Computed properties of Hg2PI2 (P-1)

Hg2PI2 was modelled from Hg2SbI2 (P-1; itself a constructed crystal) by replacing Sb by P.

Structure relaxed by r2SCAN+D3(BJ) in our DFT code. Relaxed separately: the hybrid HSE06+D3(BJ) (our DFT code), rVV10 (our DFT code) and the machine-learned potential PET-OMat-S+D3(BJ).

Computing times, on virtual CPUs of a shared AMD EPYC server
Method | k-points | One run
r2SCAN+D3(BJ) (our DFT code) | 4×4×4 | 1.8 min on 1 CPU
rVV10 (our DFT code) | 4×4×4 | 64 s on 1 CPU
HSE06+D3(BJ) (our DFT code) | 2×2×2 | 76 s on 1 CPU
DD-PBE0 (VASP) | 3×2×2 | not given
PET-OMat-S+D3(BJ) | n/a | under 1 s on 1 CPU
One run is the wall time to compute the 10-atom cell from scratch, at fixed geometry with those k-points, plus any analysis of its bands, orbitals and charges, which differs between methods. One run of DD-PBE0 (VASP) leaves out the run for its permittivity. Semilocal runs correct the energies, forces and stresses of HSE06+D3(BJ) (our DFT code) for a coarse k-mesh, and a single run's time leaves them out.

Spin-orbit coupling is left out of the properties listed below, though the crystal holds Hg and I. The formation energy's elemental references include the I2 molecule and orthorhombic P. HSE06+D3(BJ) (our DFT code): In tests on layered crystals, this functional made a layer's own lattice about 1% too small, and put the layers about 3% too close. The HSE06+D3(BJ) k-mesh is coarse, which can put its gap about 0.05 eV off.

The crystal is triclinic (P-1). Its primitive cell in fractional coordinates:
a, b, c = 7.137, 7.418, 7.491 Å; α, β, γ = 77.97°, 62.25°, 69.41°
P 0.1674 0.421 0.9906
P 0.8326 0.579 0.0094
I 0.1435 0.7516 0.3374
I 0.8565 0.2484 0.6626
I 0.442 0.7968 0.7347
I 0.558 0.2032 0.2653
Hg 0.0926 0.1265 0.1832
Hg 0.9074 0.8735 0.8168
Hg 0.33 0.2925 0.6603
Hg 0.67 0.7075 0.3397

Property | r2SCAN+D3(BJ) | HSE06+D3(BJ) | rVV10 | PET-OMat-S+D3(BJ)
Band gap (eV) | 1.75 | 2.07 | 1.22 | n/a
Formation energy (eV/atom) | −0.345 | −0.386 | −0.336 | −0.312
Volume per atom (Å³) | 32.80 | 30.98 | 33.25 | 32.22
Bulk modulus (GPa) | n/a | 19 | 19 | 16
Harmonic-mean hole mass (m_e) | 1.11 | 0.88 | 0.97 | n/a
Shear modulus (GPa) | n/a | 11 | 9 | 9
Debye temperature from elasticity (K) | n/a | 127 | 117 | 114

In r2SCAN+D3(BJ) the gap is indirect; the valence edge is mainly P p and I p.

At 0 K, r2SCAN+D3(BJ) finds no imaginary vibration at the zone centre.